Relaxed crystal structures

CoSi2 (Fm-3m), relaxed in revTPSS:
{"group": "Fm-3m", "cell": {"a": 5.304}, "sites": [["Co", "4a", 0, 0, 0], ["Si", "8c", 0.25, 0.25, 0.25]]}
